Relaxed surfaces of CaGeB2O6 (C2/c)

Miller indices refer to the conventional cell with roughly a = 8.9 Å, b = 8.2 Å, c = 4.9 Å, beta = 106.0°. A slab's termination, or an adsorbate's site, needn't be the most stable one. Unless it was free, the lattice is the bulk crystal's, which may come from another functional.

A (001) slab (8 B, 4 Ca, 4 Ge and 24 O atoms), relaxed in r2SCAN:
40
Lattice="6.0673 0 0 -0.4727 6.0488 0 0 0 24.6668" pbc="T T F"
O 3.963 2.487 7.709
O 5.257 0.449 8.101
B 4.528 1.659 8.522
O 0.823 2.393 8.465
Ca 3.631 4.487 8.491
O 2.394 0.045 8.729
Ge 0.806 0.624 8.783
B 0.976 3.379 9.368
O 0.004 4.382 9.429
O 4.503 1.842 9.951
O 2.125 3.367 10.123
O 0.356 0.623 10.631
O 3.84 4.787 10.863
Ca 2.678 1.153 11.01
B 5.387 1.65 11.101
Ge 5.636 4.706 11.177
B 2.651 4.07 11.343
O -0.157 2.928 11.567
O 1.574 5.022 11.736
O 4.662 1.066 12.274
O 2.923 3.135 12.415
O 5.539 5.228 12.954
O 1.674 1.273 13.121
B 4.934 0.131 13.347
Ge 1.475 5.544 13.513
B 2.196 2.55 13.588
Ca 4.907 3.048 13.678
O 3.272 5.462 13.826
O 1.161 3.576 14.059
O 5.46 0.834 14.567
O 3.083 2.359 14.737
B 0.541 0.821 15.323
O 1.041 5.869 15.26
Ge 0.712 3.574 15.907
O 5.192 4.156 15.959
O 0.694 1.806 16.226
B 3.061 2.543 16.165
Ca 3.482 5.762 16.199
O 2.329 3.752 16.587
O 3.627 1.715 16.978

A (001) slab with H2O added as an adsorbate (8 B, 4 Ca, 4 Ge, 2 H and 25 O atoms), relaxed in r2SCAN with the first 11 atoms held:
43
Lattice="6.0673 0 0 -0.4727 6.0488 0 0 0 24.6668" pbc="T T F"
O 3.966 2.484 6.444
O 5.258 0.444 6.847
O 0.824 2.394 7.197
Ca 3.631 4.484 7.225
B 4.527 1.657 7.262
O 2.396 0.05 7.48
Ge 0.807 0.628 7.525
B 0.977 3.376 8.107
O 0.007 4.379 8.169
O 4.505 1.85 8.688
O 2.121 3.357 8.87
O 0.357 0.626 9.371
O 3.839 4.784 9.598
Ca 2.683 1.147 9.749
B 5.389 1.651 9.841
Ge 5.636 4.705 9.918
B 2.651 4.067 10.083
O -0.155 2.927 10.307
O 1.576 5.022 10.476
O 4.661 1.063 11.013
O 2.927 3.131 11.153
O 5.538 5.228 11.693
O 1.676 1.271 11.866
B 4.933 0.129 12.089
B 2.199 2.551 12.322
Ge 1.485 5.545 12.255
Ca 4.903 3.045 12.411
O 3.274 5.462 12.573
O 1.166 3.578 12.779
O 5.457 0.838 13.309
O 3.078 2.362 13.48
O 1.02 5.846 14.004
B 0.541 0.822 14.056
Ge 0.713 3.594 14.61
O 5.168 4.095 14.638
O 0.724 1.818 14.943
B 3.039 2.564 14.895
Ca 3.543 5.729 15.002
O 2.316 3.771 15.316
O 3.581 1.741 15.736
H 4.818 1.13 16.858
O 5.265 0.269 17.005
H 0.133 0.476 17.072

A (001) slab with NH3 added as an adsorbate (8 B, 4 Ca, 4 Ge, 3 H, 1 N and 24 O atoms), relaxed in r2SCAN with the first 11 atoms held:
44
Lattice="6.0673 0 0 -0.4727 6.0488 0 0 0 24.6668" pbc="T T F"
O 3.966 2.484 6.444
O 5.258 0.444 6.847
O 0.824 2.394 7.197
Ca 3.631 4.484 7.225
B 4.527 1.657 7.262
O 2.396 0.05 7.48
Ge 0.807 0.628 7.525
B 0.977 3.376 8.107
O 0.007 4.379 8.169
O 4.505 1.85 8.688
O 2.121 3.357 8.87
O 0.351 0.634 9.377
O 3.836 4.809 9.591
Ca 2.683 1.142 9.769
B 5.388 1.664 9.84
Ge 5.634 4.71 9.911
B 2.652 4.074 10.077
O -0.172 2.939 10.314
O 1.562 5.027 10.453
O 4.669 1.086 11.038
O 2.963 3.139 11.144
O 5.513 5.239 11.71
O 1.664 1.273 11.859
B 4.912 0.139 12.077
B 2.112 2.612 12.247
Ge 1.398 5.464 12.262
Ca 4.994 3.04 12.476
O 3.246 5.479 12.553
O 1.176 3.614 12.691
O 5.421 0.831 13.384
O 3.029 2.359 13.539
O 1.032 5.929 14.027
B 0.471 0.753 14.182
B 2.854 2.632 14.836
O 5.06 4.079 14.79
Ca 3.318 5.672 14.757
O 0.483 1.549 15.317
O 2.091 3.668 15.398
Ge 0.292 3.299 15.586
O 3.492 1.754 15.749
H 3.65 2.164 16.604
N -0.058 3.394 17.388
H -0.265 4.345 17.668
H 0.719 3.073 17.953
